Computed properties of La3PdPtGe4 (Cm)

This crystal was derived from La3Pt2Ge4 (C2/m; itself a constructed crystal) by replacing 50% of the Pt by Pd in an ordered pattern.

VASP relaxed the cell in r2SCAN, with PBE PAW potentials (Ge_d, Pd, La, Pt), a 500 eV cutoff, Gaussian smearing of 0.1 eV. A copy was also relaxed with PBEsol (VASP).

Computing times, on virtual CPUs of a shared Intel Xeon server
Method | k-points | One run
r2SCAN (VASP) | 7×7×4 | 3.4 min on 16 CPUs
PBEsol (VASP) | 7×7×4 | 2.7 min on 6 CPUs
MS2 (VASP) | 7×7×4 | 9.4 min on 2 CPUs
TASK (VASP) | 7×7×4 | 13 min on 6 CPUs
One run is the wall time to compute the 9-atom cell from scratch, at fixed geometry with those k-points, plus any analysis of its bands, orbitals and charges, which differs between methods.

The density of states is a broadened average over interpolated bands, and can be 20% or more from the value at the Fermi level itself.

The crystal is monoclinic (Cm). Its primitive cell in JSON:
{"lattice_angstrom": [[5.7203, -2.1736, 0.0088], [5.7203, 2.1736, 0.0088], [-1.6716, 0.0, 8.413]], "species": ["Ge", "Ge", "Ge", "Ge", "La", "La", "La", "Pd", "Pt"], "fractional": [[0.054, 0.054, 0.3853], [0.9466, 0.9466, 0.6158], [0.2735, 0.2735, 0.9319], [0.7259, 0.7259, 0.0684], [0.0009, 0.0009, 0.0023], [0.3346, 0.3346, 0.3355], [0.6652, 0.6652, 0.6609], [0.3933, 0.3933, 0.722], [0.6059, 0.6059, 0.278]]}

At 0 K, the machine-learned potential PET-MAD-S 1.6 finds no imaginary vibration in a supercell of 72 atoms.

Property | Method and value
Formation energy (eV/atom) | r2SCAN gives −1.066, PBEsol gives −0.979
Volume per atom (Å³) | r2SCAN gives 23.25, PBEsol gives 22.45
Density of states within 0.4 eV of E_F (states/eV per atom) | r2SCAN gives 0.49, PBEsol gives 0.55

It has no band gap in r2SCAN. r2SCAN in the program GPAW has no result, as it didn't converge within the allowed steps. PBEsol in the program GPAW has no result, as it didn't converge within the allowed steps.